Relaxed point defects in TlTaO4 (P2/c)

Each is one defect in a periodic cell, named by the atoms that it adds and removes. Nearby atoms may have rearranged, and its site needn't be the most stable one. Unless it was free, the lattice is the bulk crystal's, which may come from another functional.

One O vacancy (O63Ta16Tl16), relaxed in r2SCAN:
95
Lattice="9.9604 -5.9165 -0.0382 -19.9207 0 0.0765 -9.5864 11.833 -10.4222" pbc="T T T"
O -10.66 11.251 -10.185
O -15.634 11.241 -10.068
O -25.566 11.262 -10.066
O -20.563 11.254 -10.083
O -20.851 8.141 -9.869
O -15.84 8.132 -9.863
O -5.888 8.126 -9.887
O -10.873 8.162 -9.88
Ta -9.637 6.946 -9.128
Ta -4.65 6.918 -9.122
Ta -19.568 6.954 -9.127
Tl -27.028 9.96 -9.088
Tl -22.084 9.994 -9.086
Tl -12.157 10.001 -9.144
Ta -14.642 6.928 -9.036
Tl -17.078 9.901 -8.975
O -18.386 8.15 -8.406
O -8.399 8.162 -8.363
O -23.33 8.147 -8.321
O -13.373 8.15 -8.333
O -18.612 5.298 -8.164
O -13.577 5.333 -8.068
O -8.621 5.369 -8.118
O -3.603 5.365 -8.106
O -20.613 6.497 -7.459
O -15.677 6.466 -7.481
O -10.727 6.516 -7.539
O -5.699 6.488 -7.497
O -1.005 3.619 -7.331
O -10.942 3.684 -7.275
O -15.931 3.679 -7.241
O -5.89 3.684 -7.246
Tl 2.746 1.854 -6.563
Ta -19.717 4.827 -6.617
Tl -2.278 1.795 -6.515
Tl -12.205 1.878 -6.511
Ta -14.715 4.916 -6.492
Ta -9.716 4.917 -6.523
Ta -4.721 4.887 -6.51
Tl -7.652 1.374 -6.177
O -13.464 3.701 -5.728
O -3.404 3.723 -5.738
O -18.39 3.811 -5.746
O -8.495 3.779 -5.729
O 1.231 0.627 -5.553
O -3.738 0.553 -5.481
O -13.63 0.591 -5.441
O -15.802 5.351 -4.859
O -10.835 5.395 -4.934
O -5.784 5.359 -4.915
O -20.456 5.507 -4.941
O -1.054 2.277 -4.7
O -16.021 2.227 -4.631
O -11.038 2.249 -4.649
O -5.989 2.29 -4.574
Ta -14.765 1.028 -3.883
Ta -4.844 1.027 -3.895
Ta 0.153 1.019 -3.943
Tl -12.325 4.124 -3.887
Tl -7.294 4.062 -3.933
Tl -22.264 4.033 -3.81
Tl -17.289 4.049 -3.847
Ta -9.966 1.037 -3.71
O -8.565 2.18 -3.19
O -18.533 2.233 -3.096
O -3.559 2.196 -3.12
O -13.555 2.257 -3.116
O 1.142 -0.579 -2.945
O -8.835 -0.539 -2.856
O -13.765 -0.554 -2.845
O -3.847 -0.578 -2.841
O -0.95 0.564 -2.356
O -15.851 0.586 -2.269
O -5.947 0.57 -2.286
O -10.996 0.626 -2.221
O -1.183 -2.256 -2.102
O -11.118 -2.176 -2.059
O 3.783 -2.196 -2.071
O -6.2 -2.226 -2.04
Tl -7.398 -4.093 -1.284
Tl 7.515 -4.111 -1.332
Tl 2.545 -4.047 -1.34
Ta -4.981 -0.998 -1.272
Ta 0.039 -1.028 -1.345
Tl -2.553 -4.018 -1.247
Ta -14.873 -1.002 -1.249
Ta -9.85 -1.039 -1.221
O 1.278 -2.239 -0.589
O -13.65 -2.238 -0.518
O -8.657 -2.246 -0.49
O -3.754 -2.235 -0.528
O -8.92 -5.352 -0.303
O 6.011 -5.369 -0.295
O 1.032 -5.317 -0.328
O -3.93 -5.374 -0.236
